Relaxed point defects in BaV2O6 (Pmc21)

Each is one defect in a periodic cell, named by the atoms that it adds and removes. Nearby atoms may have rearranged, and its site needn't be the most stable one. Unless it was free, the lattice is the bulk crystal's, which may come from another functional.

One V vacancy (Ba8O48V15, net moment 1 μB), relaxed in r2SCAN:
71
Lattice="-11.0424 0 0 5.5212 0 10.3796 -11.0424 10.6444 -10.3796" pbc="T T T"
O -15.214 8.526 -7.884
O -9.717 8.792 -7.876
O -12.413 8.458 -7.786
O -17.906 8.752 -7.735
V -13.861 7.974 -6.84
V -8.347 8.329 -6.797
O -8.394 6.74 -6.375
Ba -16.187 10.513 -6.134
Ba -11.33 10.394 -6.017
O -13.885 9.004 -5.555
O -8.475 9.329 -5.514
O -11.191 7.62 -5.149
O -16.689 7.764 -5.114
O -11.082 4.412 -3.47
V -11.238 7.991 -3.537
V -16.723 8.179 -3.511
O -5.355 4.342 -3.379
O -11.236 9.635 -3.401
O -16.566 9.819 -3.403
O -12.624 7.273 -2.693
O -7.1 7.54 -2.68
O -9.924 7.236 -2.62
O -15.458 7.332 -2.593
V -8.172 2.527 -1.871
V -13.995 7.805 -1.657
V -8.536 7.858 -1.639
V -2.635 2.43 -1.536
O -8.095 4.121 -1.518
O -13.937 9.409 -1.291
O -13.59 4.031 -1.204
O -8.751 9.423 -1.234
Ba -11.342 5.51 -0.849
Ba -5.857 5.487 -0.841
O -8.208 1.592 -0.524
O -13.925 6.875 -0.32
O -8.397 6.89 -0.324
O -2.434 1.509 -0.209
O -5.324 2.915 -0.11
O -10.794 3.029 0.101
O -11.218 8.241 0.103
O -5.622 8.406 0.051
V -5.442 2.68 1.562
V -5.488 7.949 1.631
V -10.748 2.677 1.724
O -5.328 6.316 1.7
V -11.153 7.881 1.709
O -5.712 1.033 1.858
O 0.456 1.041 1.927
O -11.246 6.24 1.856
O -6.563 3.69 2.222
O -3.958 3.247 2.481
O -1.132 3.307 2.594
O -9.454 3.497 2.557
O -8.422 1.3 3.375
V -2.599 2.797 3.478
O -8.349 2.474 3.556
O -2.617 1.19 3.904
O -8.481 6.407 3.987
Ba -5.187 5.099 4.163
Ba -11.11 5.173 4.378
O -2.655 3.79 4.793
O -5.609 2.391 5.172
O 0.307 2.33 5.253
V -5.528 2.771 6.783
V 0.201 2.693 6.865
O -4.091 2.062 7.547
O -1.245 1.939 7.557
O -6.784 1.993 7.749
O 1.465 1.923 7.827
Ba -5.215 0.31 9.529
Ba -0.132 0.185 9.568
